Relaxed structures from a DFT study of interstitial H at the 1/2⟨111⟩ screw dislocation in Fe (Im-3m)

They can include metastable forms and reference structures, such as a clean host or a free molecule. Learned potentials proposed many of the starting structures, and made any amorphous part.

The defect in the dipole's cell (Fe405H, net moment 922.6 μB), relaxed in RPBE with the first 204 atoms held:
406
Lattice="17.6012 -18.291 1.1845 17.6012 18.291 -1.1845 0 0 7.4357" pbc="T T T"
Fe 10.001 9.145 -0.533
Fe 13.5 7.113 -0.365
Fe 16.994 9.142 -0.29
Fe 20.509 11.158 -0.287
Fe 16.999 5.085 -0.235
Fe 17.034 1.014 -0.053
Fe 20.507 15.203 -0.15
Fe 5.326 5.087 -0.002
Fe 13.578 -1.058 0.101
Fe 8.832 3.096 0.226
Fe 8.832 7.13 0.232
Fe 4.082 -1.06 0.307
Fe 10.033 -3.1 0.448
Fe 12.335 9.144 0.402
Fe 12.337 5.082 0.456
Fe 15.829 7.112 0.529
Fe 19.336 9.142 0.537
Fe 15.829 11.173 0.539
Fe 22.871 11.155 0.459
Fe 7.635 1 0.646
Fe 19.335 13.184 0.61
Fe 4.149 3.038 0.658
Fe 15.845 3.043 0.66
Fe 6.449 -5.12 0.797
Fe 12.371 0.982 0.752
Fe 15.905 -1.037 0.896
Fe 6.41 -1.088 1.049
Fe 7.658 5.109 0.974
Fe 19.435 -11.172 1.117
Fe 19.435 -7.112 1.126
Fe 15.928 -5.101 1.067
Fe 12.411 -3.106 1.088
Fe 12.393 -7.132 1.207
Fe 11.17 7.123 1.181
Fe 22.929 -9.143 1.254
Fe 2.956 0.995 1.304
Fe 11.175 3.049 1.299
Fe 14.663 9.142 1.315
Fe 8.831 -5.116 1.43
Fe 8.832 -1.082 1.44
Fe 14.667 5.076 1.375
Fe 18.164 7.119 1.379
Fe 18.164 11.166 1.39
Fe 21.682 13.169 1.386
Fe 14.706 0.994 1.598
Fe 6.487 3.052 1.626
Fe 5.251 -3.109 1.784
Fe 14.756 -3.084 1.84
Fe 11.251 -1.086 1.834
Fe 18.27 -9.142 1.946
Fe 18.265 -5.085 1.89
Fe 10.001 9.145 1.945
Fe 21.764 -11.173 2.012
Fe 14.754 -7.127 1.953
Fe 21.764 -7.112 2.022
Fe 10.005 5.107 1.962
Fe 11.213 -5.118 2.063
Fe 13.5 7.113 2.113
Fe 25.263 -9.144 2.189
Fe 5.29 0.982 2.15
Fe 16.999 5.085 2.244
Fe 16.994 9.142 2.188
Fe 20.509 11.158 2.192
Fe 7.643 -7.132 2.333
Fe 10.025 0.998 2.265
Fe 13.513 3.035 2.261
Fe 20.507 15.203 2.328
Fe 7.629 -3.101 2.423
Fe 17.034 1.014 2.425
Fe 5.326 5.086 2.477
Fe 17.088 -3.061 2.639
Fe 13.578 -1.058 2.58
Fe 20.597 -13.209 2.74
Fe 8.832 3.096 2.705
Fe 8.832 7.13 2.711
Fe 20.601 -9.142 2.82
Fe 17.1 -7.119 2.755
Fe 13.581 -5.117 2.77
Fe 4.082 -1.06 2.785
Fe 24.094 -11.165 2.946
Fe 10.033 -3.1 2.927
Fe 12.337 5.082 2.934
Fe 12.335 9.143 2.881
Fe 22.871 11.155 2.938
Fe 15.829 7.112 3.008
Fe 19.336 9.142 3.016
Fe 15.829 11.173 3.018
Fe 7.635 1 3.124
Fe 4.149 3.038 3.136
Fe 15.845 3.043 3.138
Fe 19.335 13.184 3.089
Fe 12.371 0.982 3.231
Fe 6.449 -5.12 3.276
Fe 15.905 -1.037 3.375
Fe 15.928 -5.101 3.546
Fe 6.41 -1.088 3.527
Fe 7.658 5.109 3.453
Fe 19.435 -11.172 3.595
Fe 19.435 -7.112 3.605
Fe 12.411 -3.106 3.567
Fe 22.929 -9.143 3.732
Fe 12.393 -7.132 3.685
Fe 11.17 7.123 3.659
Fe 2.956 0.995 3.783
Fe 11.175 3.049 3.777
Fe 14.663 9.142 3.793
Fe 8.831 -5.116 3.909
Fe 8.831 -1.082 3.919
Fe 14.667 5.076 3.853
Fe 18.164 7.119 3.858
Fe 18.164 11.166 3.868
Fe 21.682 13.169 3.865
Fe 14.706 0.994 4.076
Fe 6.487 3.052 4.104
Fe 5.251 -3.109 4.263
Fe 14.755 -3.084 4.319
Fe 11.251 -1.086 4.313
Fe 18.27 -9.142 4.425
Fe 14.754 -7.127 4.431
Fe 18.265 -5.085 4.37
Fe 10.005 5.107 4.44
Fe 10.001 9.145 4.424
Fe 21.764 -11.173 4.492
Fe 21.764 -7.112 4.5
Fe 11.213 -5.118 4.542
Fe 5.29 0.982 4.629
Fe 13.5 7.113 4.592
Fe 25.263 -9.144 4.668
Fe 10.025 0.998 4.744
Fe 13.513 3.035 4.74
Fe 16.999 5.085 4.722
Fe 16.994 9.142 4.667
Fe 20.509 11.158 4.67
Fe 7.643 -7.132 4.812
Fe 20.507 15.203 4.807
Fe 7.629 -3.101 4.901
Fe 17.034 1.014 4.904
Fe 5.326 5.087 4.956
Fe 17.088 -3.061 5.119
Fe 13.578 -1.058 5.058
Fe 20.597 -13.209 5.218
Fe 17.1 -7.119 5.234
Fe 13.581 -5.117 5.249
Fe 8.832 3.096 5.183
Fe 8.832 7.13 5.19
Fe 20.601 -9.142 5.298
Fe 4.082 -1.06 5.263
Fe 24.094 -11.165 5.425
Fe 10.033 -3.1 5.405
Fe 12.337 5.082 5.413
Fe 12.335 9.144 5.36
Fe 22.871 11.155 5.416
Fe 15.829 7.112 5.486
Fe 19.336 9.142 5.494
Fe 15.829 11.173 5.496
Fe 7.635 1 5.603
Fe 4.149 3.038 5.614
Fe 15.845 3.043 5.617
Fe 19.335 13.184 5.568
Fe 12.371 0.982 5.71
Fe 6.449 -5.12 5.755
Fe 15.905 -1.037 5.853
Fe 7.658 5.109 5.932
Fe 15.928 -5.101 6.024
Fe 12.411 -3.106 6.045
Fe 6.41 -1.088 6.005
Fe 19.435 -11.172 6.074
Fe 19.435 -7.112 6.084
Fe 11.17 7.123 6.138
Fe 22.929 -9.143 6.211
Fe 12.393 -7.132 6.164
Fe 2.956 0.995 6.262
Fe 11.175 3.049 6.256
Fe 14.667 5.076 6.332
Fe 18.164 7.119 6.337
Fe 14.663 9.142 6.272
Fe 18.164 11.166 6.347
Fe 21.682 13.169 6.343
Fe 8.831 -5.116 6.387
Fe 8.831 -1.082 6.398
Fe 14.706 0.994 6.555
Fe 6.487 3.052 6.583
Fe 5.251 -3.109 6.742
Fe 18.265 -5.085 6.848
Fe 14.755 -3.084 6.796
Fe 11.251 -1.086 6.792
Fe 18.27 -9.142 6.903
Fe 14.754 -7.127 6.91
Fe 10.005 5.107 6.919
Fe 21.764 -11.173 6.969
Fe 21.764 -7.112 6.978
Fe 11.213 -5.118 7.021
Fe 25.263 -9.144 7.146
Fe 5.29 0.982 7.108
Fe 10.025 0.998 7.223
Fe 13.513 3.035 7.219
Fe 7.643 -7.132 7.291
Fe 7.629 -3.101 7.38
Fe 17.088 -3.061 7.596
Fe 20.597 -13.209 7.696
Fe 17.1 -7.119 7.711
Fe 13.581 -5.117 7.726
Fe 20.601 -9.142 7.776
Fe 24.094 -11.165 7.903
Fe 18.177 15.225 -0.954
Fe 24.058 9.146 -0.441
Fe 13.501 11.172 -0.358
Fe 20.508 7.129 -0.294
Fe 20.504 3.085 -0.179
Fe 17 13.199 -0.216
Fe 30.023 3.11 -0.145
Fe 17.037 17.274 -0.014
Fe 26.429 5.12 0.241
Fe 32.312 -1 0.334
Fe 24.089 -3.05 0.362
Fe 26.343 1.071 0.391
Fe 10.02 -7.131 0.518
Fe 24.094 -7.123 0.476
Fe 22.868 7.137 0.457
Fe 28.861 1.073 0.573
Fe 22.844 3.108 0.58
Fe 19.334 5.102 0.591
Fe 27.606 -5.111 0.681
Fe 15.848 15.241 0.685
Fe 19.357 1.036 0.763
Fe 22.89 -0.986 0.916
Fe 28.815 5.119 0.86
Fe 15.932 -13.183 1.04
Fe 19.419 -3.044 0.998
Fe 31.119 -3.045 0.985
Fe 27.626 -1.024 0.975
Fe 15.929 -9.141 1.117
Fe 25.242 7.134 1.147
Fe 12.394 -11.156 1.195
Fe 22.927 -5.082 1.203
Fe 25.211 3.115 1.249
Fe 11.17 11.164 1.188
Fe 31.182 1.055 1.326
Fe 21.69 9.145 1.315
Fe 8.831 -9.144 1.423
Fe 26.432 -7.13 1.424
Fe 26.43 -3.099 1.432
Fe 21.678 5.12 1.372
Fe 14.67 13.206 1.39
Fe 18.175 3.061 1.496
Fe 18.177 15.225 1.525
Fe 21.681 1.058 1.562
Fe 18.232 -17.276 1.656
Fe 29.941 -5.091 1.652
Fe 18.229 -1.015 1.71
Fe 27.625 3.099 1.735
Fe 14.763 -15.204 1.795
Fe 27.621 7.133 1.805
Fe 18.267 -13.2 1.867
Fe 14.757 -11.156 1.938
Fe 21.751 -3.036 1.879
Fe 25.239 -1 1.886
Fe 1.758 -1.039 1.989
Fe 29.977 -0.993 1.953
Fe 24.057 9.147 2.038
Fe 11.206 -9.144 2.101
Fe 33.51 1.036 2.131
Fe 24.042 5.127 2.087
Fe 13.501 11.171 2.12
Fe 25.259 -5.107 2.175
Fe 20.508 7.129 2.184
Fe 24.008 1.083 2.314
Fe 20.506 3.084 2.299
Fe 30.017 3.111 2.333
Fe 17.001 13.199 2.262
Fe 28.782 -3.061 2.497
Fe 20.557 -0.996 2.542
Fe 17.037 17.274 2.465
Fe 17.092 -15.226 2.6
Fe 13.585 -13.168 2.741
Fe 17.102 -11.165 2.742
Fe 26.428 5.12 2.72
Fe 13.574 -9.142 2.82
Fe 20.597 -5.077 2.761
Fe 24.09 -3.048 2.841
Fe 32.312 -1 2.811
Fe 26.397 1.084 2.827
Fe 22.867 7.137 2.935
Fe 10.02 -7.131 2.996
Fe 24.094 -7.123 2.954
Fe 28.859 1.08 3.029
Fe 22.848 3.107 3.058
Fe 19.334 5.102 3.07
Fe 27.607 -5.111 3.159
Fe 19.357 1.036 3.241
Fe 15.848 15.241 3.163
Fe 28.815 5.12 3.338
Fe 19.42 -15.244 3.438
Fe 22.892 -0.984 3.394
Fe 27.631 -1.014 3.449
Fe 15.932 -13.184 3.518
Fe 19.419 -3.044 3.477
Fe 31.12 -3.045 3.463
Fe 15.929 -9.141 3.596
Fe 25.241 7.135 3.626
Fe 12.394 -11.155 3.673
Fe 22.928 -5.082 3.681
Fe 25.217 3.111 3.725
Fe 11.17 11.164 3.666
Fe 31.188 1.054 3.802
Fe 21.678 5.119 3.85
Fe 21.69 9.145 3.794
Fe 8.831 -9.145 3.902
Fe 26.433 -7.13 3.903
Fe 26.433 -3.096 3.911
Fe 14.67 13.207 3.869
Fe 21.681 1.058 4.04
Fe 18.175 3.061 3.975
Fe 18.177 15.225 4.004
Fe 18.231 -17.276 4.135
Fe 29.941 -5.091 4.131
Fe 18.229 -1.015 4.189
Fe 27.63 3.1 4.203
Fe 14.761 -15.204 4.272
Fe 18.267 -13.2 4.345
Fe 27.621 7.133 4.284
Fe 14.757 -11.156 4.417
Fe 21.751 -3.035 4.357
Fe 25.242 -0.998 4.362
Fe 29.983 -0.998 4.428
Fe 1.758 -1.039 4.467
Fe 24.058 9.146 4.516
Fe 11.206 -9.144 4.58
Fe 33.511 1.036 4.609
Fe 24.042 5.125 4.565
Fe 13.501 11.172 4.599
Fe 25.259 -5.107 4.653
Fe 20.508 7.129 4.663
Fe 17 13.199 4.741
Fe 24.007 1.084 4.793
Fe 20.505 3.084 4.777
Fe 30.022 3.111 4.809
Fe 17.037 17.274 4.943
Fe 28.784 -3.064 4.975
Fe 20.557 -0.995 5.02
Fe 17.091 -15.226 5.078
Fe 13.587 -13.166 5.219
Fe 17.102 -11.165 5.221
Fe 20.597 -5.077 5.24
Fe 26.427 5.12 5.197
Fe 13.574 -9.142 5.299
Fe 24.09 -3.049 5.319
Fe 32.313 -1.001 5.29
Fe 26.392 1.077 5.281
Fe 24.094 -7.123 5.433
Fe 22.868 7.136 5.414
Fe 10.02 -7.131 5.475
Fe 28.898 1.06 5.469
Fe 22.843 3.107 5.536
Fe 19.334 5.102 5.548
Fe 27.607 -5.111 5.638
Fe 15.848 15.241 5.642
Fe 19.356 1.036 5.719
Fe 28.814 5.119 5.817
Fe 19.42 -15.244 5.917
Fe 31.12 -3.045 5.942
Fe 22.891 -0.984 5.871
Fe 27.631 -1.035 5.918
Fe 15.932 -13.183 5.997
Fe 19.419 -3.044 5.955
Fe 15.929 -9.141 6.074
Fe 25.242 7.134 6.104
Fe 11.17 11.164 6.145
Fe 12.395 -11.154 6.152
Fe 22.927 -5.082 6.16
Fe 25.207 3.113 6.203
Fe 31.194 1.055 6.283
Fe 21.678 5.12 6.329
Fe 21.69 9.145 6.272
Fe 14.67 13.207 6.347
Fe 8.831 -9.145 6.38
Fe 26.432 -7.13 6.381
Fe 26.431 -3.101 6.389
Fe 21.677 1.058 6.518
Fe 18.174 3.062 6.453
Fe 18.231 -17.276 6.613
Fe 29.941 -5.091 6.61
H 27.629 1.332 6.647
Fe 18.229 -1.015 6.667
Fe 27.625 3.122 6.688
Fe 14.762 -15.203 6.751
Fe 18.267 -13.2 6.824
Fe 21.751 -3.036 6.835
Fe 25.239 -1.002 6.841
Fe 27.621 7.134 6.763
Fe 14.757 -11.156 6.896
Fe 1.758 -1.039 6.946
Fe 29.979 -0.994 6.912
Fe 24.042 5.126 7.044
Fe 11.206 -9.144 7.058
Fe 25.258 -5.108 7.132
Fe 33.512 1.036 7.089
Fe 23.991 1.082 7.271
Fe 28.782 -3.062 7.455
Fe 20.557 -0.996 7.499
Fe 17.092 -15.226 7.557
Fe 13.586 -13.167 7.698
Fe 17.102 -11.165 7.699
Fe 20.597 -5.077 7.718
Fe 13.574 -9.143 7.778
Fe 19.42 -15.244 8.396

The defect in the dipole's cell (Fe405H, net moment 922.6 μB), relaxed in RPBE with the first 201 atoms held:
406
Lattice="17.6012 -18.291 1.1845 17.6012 18.291 -1.1845 0 0 7.4357" pbc="T T T"
Fe 13.5 7.113 -0.365
Fe 16.994 9.142 -0.29
Fe 20.509 11.158 -0.287
Fe 16.999 5.085 -0.235
Fe 17.034 1.014 -0.053
Fe 20.507 15.203 -0.15
Fe 5.326 5.087 -0.002
Fe 13.578 -1.058 0.101
Fe 8.832 3.096 0.226
Fe 8.832 7.13 0.232
Fe 4.082 -1.06 0.307
Fe 10.033 -3.1 0.448
Fe 10.02 -7.131 0.517
Fe 12.337 5.082 0.456
Fe 15.829 7.112 0.529
Fe 19.336 9.142 0.537
Fe 22.871 11.155 0.459
Fe 7.635 1 0.646
Fe 19.335 13.184 0.61
Fe 4.149 3.038 0.658
Fe 15.845 3.043 0.66
Fe 6.449 -5.12 0.797
Fe 12.371 0.982 0.752
Fe 15.905 -1.037 0.896
Fe 6.41 -1.088 1.049
Fe 7.658 5.109 0.974
Fe 19.435 -11.172 1.117
Fe 15.928 -9.142 1.119
Fe 19.435 -7.112 1.126
Fe 15.928 -5.101 1.067
Fe 12.411 -3.106 1.088
Fe 12.393 -7.132 1.207
Fe 11.17 7.123 1.181
Fe 22.929 -9.143 1.254
Fe 2.956 0.995 1.304
Fe 11.175 3.049 1.299
Fe 14.663 9.142 1.315
Fe 21.691 9.143 1.312
Fe 8.831 -5.116 1.43
Fe 8.832 -1.082 1.44
Fe 14.667 5.076 1.375
Fe 18.164 7.119 1.379
Fe 18.164 11.166 1.39
Fe 21.682 13.169 1.386
Fe 18.175 3.062 1.495
Fe 14.706 0.994 1.598
Fe 6.487 3.052 1.626
Fe 5.251 -3.109 1.784
Fe 14.756 -3.084 1.84
Fe 11.251 -1.086 1.834
Fe 18.27 -9.142 1.946
Fe 18.265 -5.085 1.89
Fe 21.764 -11.173 2.012
Fe 14.754 -7.127 1.953
Fe 10.005 5.107 1.962
Fe 11.213 -5.118 2.063
Fe 13.5 7.113 2.113
Fe 5.29 0.982 2.15
Fe 16.999 5.085 2.244
Fe 16.994 9.142 2.188
Fe 20.509 11.158 2.192
Fe 7.643 -7.132 2.333
Fe 10.025 0.998 2.265
Fe 13.513 3.035 2.261
Fe 20.507 15.203 2.328
Fe 7.629 -3.101 2.423
Fe 17.034 1.014 2.425
Fe 5.326 5.086 2.477
Fe 17.088 -3.061 2.639
Fe 13.578 -1.058 2.58
Fe 20.597 -13.209 2.74
Fe 8.832 3.096 2.705
Fe 8.832 7.13 2.711
Fe 20.601 -9.142 2.82
Fe 17.1 -7.119 2.755
Fe 13.581 -5.117 2.77
Fe 4.082 -1.06 2.785
Fe 24.094 -11.165 2.946
Fe 10.033 -3.1 2.927
Fe 12.337 5.082 2.934
Fe 22.871 11.155 2.938
Fe 10.02 -7.131 2.995
Fe 15.829 7.112 3.008
Fe 19.336 9.142 3.016
Fe 7.635 1 3.124
Fe 4.149 3.038 3.136
Fe 15.845 3.043 3.138
Fe 19.335 13.184 3.089
Fe 12.371 0.982 3.231
Fe 6.449 -5.12 3.276
Fe 15.905 -1.037 3.375
Fe 15.928 -5.101 3.546
Fe 6.41 -1.088 3.527
Fe 7.658 5.109 3.453
Fe 19.435 -11.172 3.595
Fe 15.928 -9.142 3.596
Fe 19.435 -7.112 3.605
Fe 12.411 -3.106 3.567
Fe 22.929 -9.143 3.732
Fe 12.393 -7.132 3.685
Fe 11.17 7.123 3.659
Fe 2.956 0.995 3.783
Fe 11.175 3.049 3.777
Fe 14.663 9.142 3.793
Fe 21.691 9.143 3.791
Fe 8.831 -5.116 3.909
Fe 8.831 -1.082 3.919
Fe 14.667 5.076 3.853
Fe 18.164 7.119 3.858
Fe 18.164 11.166 3.868
Fe 21.682 13.169 3.865
Fe 18.175 3.062 3.973
Fe 14.706 0.994 4.076
Fe 6.487 3.052 4.104
Fe 5.251 -3.109 4.263
Fe 14.755 -3.084 4.319
Fe 11.251 -1.086 4.313
Fe 18.27 -9.142 4.425
Fe 14.754 -7.127 4.431
Fe 18.265 -5.085 4.37
Fe 10.005 5.107 4.44
Fe 21.764 -11.173 4.492
Fe 11.213 -5.118 4.542
Fe 5.29 0.982 4.629
Fe 13.5 7.113 4.592
Fe 10.025 0.998 4.744
Fe 13.513 3.035 4.74
Fe 16.999 5.085 4.722
Fe 16.994 9.142 4.667
Fe 20.509 11.158 4.67
Fe 7.643 -7.132 4.812
Fe 20.507 15.203 4.807
Fe 7.629 -3.101 4.901
Fe 17.034 1.014 4.904
Fe 5.326 5.087 4.956
Fe 17.088 -3.061 5.119
Fe 13.578 -1.058 5.058
Fe 20.597 -13.209 5.218
Fe 17.1 -7.119 5.234
Fe 13.581 -5.117 5.249
Fe 8.832 3.096 5.183
Fe 8.832 7.13 5.19
Fe 20.601 -9.142 5.298
Fe 4.082 -1.06 5.263
Fe 24.094 -11.165 5.425
Fe 10.033 -3.1 5.405
Fe 12.337 5.082 5.413
Fe 22.871 11.155 5.416
Fe 10.02 -7.131 5.474
Fe 15.829 7.112 5.486
Fe 19.336 9.142 5.494
Fe 7.635 1 5.603
Fe 4.149 3.038 5.614
Fe 15.845 3.043 5.617
Fe 19.335 13.184 5.568
Fe 12.371 0.982 5.71
Fe 6.449 -5.12 5.755
Fe 15.905 -1.037 5.853
Fe 7.658 5.109 5.932
Fe 15.928 -5.101 6.024
Fe 12.411 -3.106 6.045
Fe 6.41 -1.088 6.005
Fe 19.435 -11.172 6.074
Fe 15.928 -9.142 6.075
Fe 19.435 -7.112 6.084
Fe 11.17 7.123 6.138
Fe 22.929 -9.143 6.211
Fe 12.393 -7.132 6.164
Fe 2.956 0.995 6.262
Fe 11.175 3.049 6.256
Fe 14.667 5.076 6.332
Fe 18.164 7.119 6.337
Fe 14.663 9.142 6.272
Fe 21.691 9.143 6.27
Fe 18.164 11.166 6.347
Fe 21.682 13.169 6.343
Fe 8.831 -5.116 6.387
Fe 8.831 -1.082 6.398
Fe 18.175 3.062 6.452
Fe 14.706 0.994 6.555
Fe 6.487 3.052 6.583
Fe 5.251 -3.109 6.742
Fe 18.265 -5.085 6.848
Fe 14.755 -3.084 6.796
Fe 11.251 -1.086 6.792
Fe 18.27 -9.142 6.903
Fe 14.754 -7.127 6.91
Fe 10.005 5.107 6.919
Fe 21.764 -11.173 6.969
Fe 11.213 -5.118 7.021
Fe 5.29 0.982 7.108
Fe 10.025 0.998 7.223
Fe 13.513 3.035 7.219
Fe 7.643 -7.132 7.291
Fe 7.629 -3.101 7.38
Fe 17.088 -3.061 7.596
Fe 20.597 -13.209 7.696
Fe 17.1 -7.119 7.711
Fe 13.581 -5.117 7.726
Fe 20.601 -9.142 7.776
Fe 24.094 -11.165 7.903
Fe 18.177 15.225 -0.953
Fe 10.001 9.144 -0.533
Fe 24.058 9.146 -0.442
Fe 13.501 11.171 -0.359
Fe 20.509 7.129 -0.295
Fe 20.505 3.085 -0.18
Fe 17.001 13.199 -0.217
Fe 30.019 3.11 -0.145
Fe 17.037 17.274 -0.013
Fe 26.428 5.119 0.24
Fe 32.313 -0.999 0.336
Fe 24.088 -3.051 0.362
Fe 26.354 1.096 0.367
Fe 12.335 9.143 0.402
Fe 24.094 -7.124 0.476
Fe 22.869 7.135 0.455
Fe 15.83 11.171 0.537
Fe 28.857 1.083 0.576
Fe 22.846 3.108 0.578
Fe 19.335 5.102 0.59
Fe 27.606 -5.112 0.681
Fe 15.848 15.241 0.685
Fe 19.358 1.036 0.762
Fe 22.89 -0.985 0.914
Fe 28.815 5.119 0.859
Fe 15.932 -13.184 1.04
Fe 19.419 -3.043 0.998
Fe 31.119 -3.045 0.986
Fe 27.624 -1.023 0.978
Fe 25.242 7.133 1.146
Fe 12.394 -11.155 1.195
Fe 22.927 -5.083 1.203
Fe 25.214 3.114 1.244
Fe 11.17 11.163 1.187
Fe 31.182 1.056 1.328
Fe 8.831 -9.145 1.423
Fe 26.432 -7.131 1.424
Fe 26.431 -3.099 1.433
Fe 21.679 5.12 1.37
Fe 14.67 13.206 1.39
Fe 18.177 15.225 1.525
Fe 21.681 1.058 1.561
Fe 18.232 -17.276 1.657
Fe 29.941 -5.092 1.652
Fe 18.229 -1.014 1.71
Fe 27.628 3.097 1.73
Fe 14.761 -15.204 1.795
Fe 27.621 7.133 1.805
Fe 18.267 -13.2 1.867
Fe 14.756 -11.157 1.939
Fe 21.751 -3.036 1.878
Fe 25.238 -0.998 1.882
Fe 10.001 9.144 1.946
Fe 21.764 -7.112 2.022
Fe 1.758 -1.039 1.989
Fe 29.977 -0.992 1.955
Fe 24.058 9.146 2.036
Fe 11.206 -9.144 2.101
Fe 33.51 1.036 2.132
Fe 24.043 5.125 2.085
Fe 13.502 11.17 2.119
Fe 25.263 -9.145 2.189
Fe 25.259 -5.108 2.175
Fe 20.509 7.129 2.183
Fe 24.008 1.085 2.311
Fe 20.506 3.085 2.298
Fe 30.016 3.11 2.333
Fe 17.001 13.199 2.262
Fe 28.782 -3.062 2.496
Fe 20.558 -0.995 2.541
Fe 17.037 17.274 2.465
Fe 17.091 -15.226 2.6
Fe 13.585 -13.168 2.741
Fe 17.101 -11.165 2.743
Fe 26.429 5.119 2.718
Fe 13.574 -9.143 2.821
Fe 20.597 -5.077 2.761
Fe 24.09 -3.049 2.84
Fe 32.311 -1 2.813
Fe 26.4 1.084 2.811
Fe 22.868 7.136 2.934
Fe 12.335 9.143 2.881
Fe 24.094 -7.123 2.954
Fe 28.859 1.082 3.04
Fe 15.83 11.171 3.016
Fe 22.849 3.107 3.056
Fe 19.335 5.102 3.069
Fe 27.607 -5.111 3.159
Fe 19.358 1.036 3.24
Fe 15.848 15.241 3.164
Fe 28.815 5.12 3.337
Fe 19.42 -15.244 3.439
Fe 22.892 -0.983 3.392
Fe 27.629 -1.016 3.443
Fe 15.932 -13.184 3.519
Fe 19.419 -3.044 3.476
Fe 31.12 -3.045 3.463
Fe 25.242 7.134 3.624
Fe 12.394 -11.155 3.673
Fe 22.927 -5.082 3.681
Fe 25.219 3.109 3.721
Fe 11.17 11.163 3.666
Fe 31.187 1.056 3.806
Fe 21.68 5.119 3.849
Fe 8.832 -9.145 3.901
Fe 26.433 -7.131 3.903
Fe 26.433 -3.097 3.912
Fe 14.67 13.206 3.868
Fe 21.682 1.058 4.039
Fe 18.177 15.225 4.004
Fe 18.231 -17.276 4.135
Fe 29.941 -5.092 4.13
Fe 18.229 -1.014 4.188
Fe 27.631 3.099 4.204
Fe 14.76 -15.203 4.273
Fe 18.267 -13.2 4.346
Fe 27.621 7.133 4.283
Fe 14.757 -11.156 4.417
Fe 21.751 -3.036 4.356
Fe 25.242 -0.999 4.359
Fe 29.981 -0.994 4.43
Fe 10.001 9.144 4.424
Fe 21.764 -7.112 4.5
Fe 1.758 -1.039 4.467
Fe 24.058 9.146 4.515
Fe 11.206 -9.144 4.579
Fe 33.511 1.037 4.61
Fe 24.044 5.124 4.562
Fe 13.501 11.171 4.598
Fe 25.263 -9.145 4.668
Fe 25.259 -5.108 4.653
Fe 20.509 7.129 4.662
Fe 17 13.199 4.741
Fe 24.011 1.084 4.791
Fe 20.506 3.084 4.776
Fe 30.023 3.114 4.81
Fe 17.037 17.274 4.944
Fe 28.783 -3.064 4.975
Fe 20.557 -0.995 5.019
Fe 17.091 -15.226 5.079
Fe 13.587 -13.165 5.219
Fe 17.102 -11.165 5.221
Fe 20.597 -5.077 5.239
Fe 26.429 5.119 5.196
Fe 13.574 -9.142 5.299
Fe 24.089 -3.049 5.318
Fe 32.313 -1 5.292
Fe 26.4 1.089 5.272
Fe 24.094 -7.123 5.433
Fe 22.869 7.135 5.412
Fe 12.335 9.143 5.359
Fe 28.895 1.089 5.491
Fe 22.846 3.106 5.534
Fe 19.335 5.102 5.547
Fe 15.83 11.171 5.495
Fe 27.607 -5.112 5.638
Fe 15.849 15.241 5.642
Fe 19.357 1.036 5.719
Fe 28.815 5.12 5.815
Fe 19.42 -15.244 5.917
Fe 31.12 -3.046 5.942
Fe 22.89 -0.984 5.869
Fe 27.632 -1.048 5.908
Fe 15.932 -13.183 5.997
Fe 19.419 -3.043 5.955
Fe 25.242 7.134 6.103
Fe 11.17 11.163 6.144
Fe 12.394 -11.155 6.152
Fe 22.927 -5.083 6.159
Fe 25.214 3.111 6.198
Fe 31.194 1.057 6.286
Fe 21.679 5.119 6.327
Fe 14.67 13.206 6.347
Fe 8.832 -9.145 6.38
Fe 26.432 -7.131 6.381
Fe 26.429 -3.103 6.39
Fe 21.678 1.058 6.516
Fe 18.231 -17.276 6.613
Fe 29.941 -5.092 6.609
H 27.617 0.631 6.616
Fe 18.229 -1.014 6.667
Fe 27.628 3.114 6.685
Fe 14.763 -15.202 6.752
Fe 18.267 -13.2 6.824
Fe 21.75 -3.036 6.834
Fe 25.231 -1.004 6.839
Fe 27.621 7.133 6.762
Fe 14.756 -11.156 6.896
Fe 1.758 -1.039 6.946
Fe 29.987 -0.997 6.914
Fe 21.764 -7.112 6.979
Fe 24.043 5.125 7.041
Fe 11.206 -9.144 7.058
Fe 25.263 -9.145 7.146
Fe 25.258 -5.11 7.132
Fe 33.512 1.037 7.09
Fe 23.994 1.084 7.268
Fe 28.782 -3.065 7.455
Fe 20.557 -0.995 7.498
Fe 17.092 -15.226 7.557
Fe 13.586 -13.168 7.698
Fe 17.101 -11.165 7.7
Fe 20.597 -5.077 7.718
Fe 13.574 -9.143 7.778
Fe 19.42 -15.244 8.396
